Relaxed structures from a DFT study of the gas-phase oxidative addition RuCl2(CO)2 + Si2H6 → Ru(SiH3)2Cl2(CO)2

They can include metastable forms and fragments. Learned potentials proposed many of the starting structures.

A free molecule (2 C, 2 Cl, 6 H, 2 O, 1 Ru and 2 Si atoms, triplet), relaxed in ωB97X-D3(BJ):
15
pbc="F F F"
Ru 0.002 0.003 0.002
C -0.949 -1.334 -1.064
O -1.499 -2.107 -1.682
C 0.953 1.34 1.069
O 1.503 2.113 1.686
Cl -0.275 -1.29 1.873
Cl 0.28 1.297 -1.866
Si -2.103 1.326 0.207
H -2.94 1.093 -0.993
H -2.801 0.846 1.425
H -1.761 2.762 0.339
Si 2.1 -1.33 -0.21
H 2.793 -0.857 -1.433
H 1.753 -2.765 -0.337
H 2.943 -1.097 0.985

The reactants' complex (2 C, 2 Cl, 6 H, 2 O, 1 Ru and 2 Si atoms, singlet), relaxed in ωB97X-D3(BJ):
15
pbc="F F F"
Ru 0.455 -0.44 1.094
C 0.567 -2.225 1.684
O 0.606 -3.305 2.029
C 2.117 -0.075 1.899
O 3.115 0.177 2.377
Cl 1.408 -0.914 -1.024
Cl -0.73 0.22 3.017
Si -0.822 0.858 -2.606
H 0.478 1.482 -2.933
H -1.924 1.707 -3.139
H -0.963 -0.515 -3.136
Si -1.091 0.816 -0.294
H -1.205 -0.65 0.261
H -2.213 1.564 0.31
H 0.201 1.299 0.461
